Relaxed structures from a DFT study of N on O's site in amorphous Ga-Zn oxide (Ga:Zn = 1:5)

They can include metastable forms and reference structures, such as a clean host or a free molecule. Learned potentials proposed many of the starting structures, and made any amorphous part.

A periodic cell (Ga12NO77Zn60, charge -1), relaxed in HSE06:
150
Lattice="12.428 0 0 0 12.428 0 0 0 12.428" pbc="T T T"
Zn 2.906 1.653 0.066
Zn 4.799 9.359 0.138
O 5.814 7.662 0.171
O 3.177 3.606 0.359
O 0.217 8.113 0.396
O 9.812 3.485 0.625
Zn 5.887 5.663 0.592
O 0.644 11.569 0.577
O 6.252 3.61 0.698
Zn 2.669 11.438 0.692
Zn 6.596 12.154 0.75
Zn 7.536 7.845 1.017
O 8.66 11.735 1.048
Zn 8.053 2.765 1.177
O 0.024 4.935 1.316
Zn 9.484 5.407 1.261
Zn 1.913 4.69 1.363
Zn 0.105 9.85 1.388
Ga 9.251 10.036 1.417
O 7.736 6.005 1.633
O 2.333 6.86 1.632
O 3.841 10.102 1.653
O 2.524 0.752 1.751
Zn 4.678 3.545 1.946
Zn 0.299 6.87 1.915
Zn 11.231 3.567 1.989
Zn 0.62 0.478 2.059
N 10.829 9.803 2.226
O 7.839 9.265 2.36
O 5.157 5.374 2.483
Zn 2.787 8.674 2.478
O 6.323 12.311 2.654
Zn 8.358 0.126 2.84
O 12.205 2.155 2.78
O 8.112 2.106 2.977
Zn 3.482 6.074 3.082
O 1.179 9.487 3.135
Zn 4.927 10.985 3.083
O 2.454 4.382 3.236
O 10.059 4.644 3.22
Zn 6.9 5.55 3.427
Zn 3.304 1.052 3.522
O 11.86 6.982 3.542
O 4.699 2.506 3.603
Ga 11.082 10.831 3.7
O 0.103 12.071 3.787
Zn 6.37 1.572 3.87
Zn 0.945 3.286 3.939
O 3.613 7.746 3.991
Zn 11.22 1.111 4.135
Ga 7.659 9.03 4.11
O 9.728 12.087 4.123
Zn 8.925 3.329 4.322
Zn 1.803 11.014 4.274
O 3.595 11.758 4.251
Ga 11.054 5.652 4.443
O 7.004 7.289 4.401
O 6.02 9.899 4.427
Zn 0.089 8.467 4.556
Zn 3.495 3.574 4.776
Zn 5.283 8.085 4.85
O 2.154 2.031 4.851
O 7.445 4.41 4.93
O 12.305 4.406 5.17
O 11.395 9.922 5.268
O 7.104 0.637 5.417
O 10.155 2.095 5.377
Zn 6.335 11.386 5.578
Zn 2.697 8.163 5.679
O 8.636 9.037 5.657
O 10.191 6.444 5.838
Zn 8.37 6.959 5.848
Zn 8.981 0.522 5.915
O 1.968 9.931 5.882
O 1.003 7.338 5.991
O 2.955 4.565 6.314
Zn 1.198 5.396 6.347
Zn 11.439 3.139 6.49
Ga 10.039 9.907 6.472
O 4.404 7.911 6.584
Zn 1.979 1.512 6.652
Zn 7.065 4.357 6.816
O 7.226 6.415 7.293
O 5.98 10.814 7.346
O 9.234 11.414 7.252
O 1.17 12.335 7.42
O 10.164 4.107 7.514
Zn 5.162 6.433 7.482
Ga 1.907 10.691 7.478
O 0.551 2.631 7.683
Zn 10.61 5.926 7.686
Zn 0.316 7.808 7.729
O 7.639 2.739 7.794
O 3.589 1.544 7.936
Zn 3.673 3.706 7.888
O 11.061 9.156 7.898
Zn 4.962 9.259 7.885
O 5.367 4.611 7.965
Zn 4.59 12.218 8.046
O 0.172 5.85 8.096
Zn 12.229 0.941 8.365
O 10.332 1.429 8.421
O 3.525 10.596 8.399
Ga 9.303 2.941 8.551
Zn 7.444 11.024 8.609
O 1.206 9.41 8.784
Zn 6.46 1.818 8.89
O 9.449 6.718 9.032
Ga 7.437 7.223 8.976
O 5.516 7.748 9.033
Zn 9.923 12.125 9.045
Zn 0.556 4.139 9.086
O 7.907 9.052 9.3
O 5.982 0.062 9.376
Zn 9.79 8.555 9.378
Ga 12.007 10.047 9.359
Zn 2.55 1.742 9.543
O 2.565 3.783 9.546
O 11.859 11.825 9.633
Zn 5.969 4.709 9.887
Zn 2.808 9.855 10.125
O 5.596 2.875 10.211
O 8.592 11.528 10.24
O 9.102 3.52 10.299
O 7.268 6.014 10.386
Zn 9.152 5.503 10.583
O 11.103 9.163 10.607
O 11.899 3.814 10.664
Zn 4.962 7.322 10.82
Zn 4.98 11.971 10.962
O 1.626 1.335 11.067
Zn 7.8 9.917 11.135
Ga 3.026 4.602 11.154
O 4.639 5.447 11.218
O 3.395 8.448 11.287
O 3.244 11.266 11.296
Zn 0.076 0.208 11.434
Ga 10.486 2.894 11.365
O 1.612 5.732 11.43
O 10.768 1.124 11.649
Zn 9.071 0.239 11.791
Zn 12.164 5.319 11.82
Ga 5.975 2.294 11.862
O 6.17 10.656 11.941
O 10.338 6.155 12.057
Zn 10.792 8.076 12.146
Zn 1.992 7.484 12.157
O 4.788 0.99 12.325
O 7.529 1.368 12.269
O 8.915 8.873 12.383
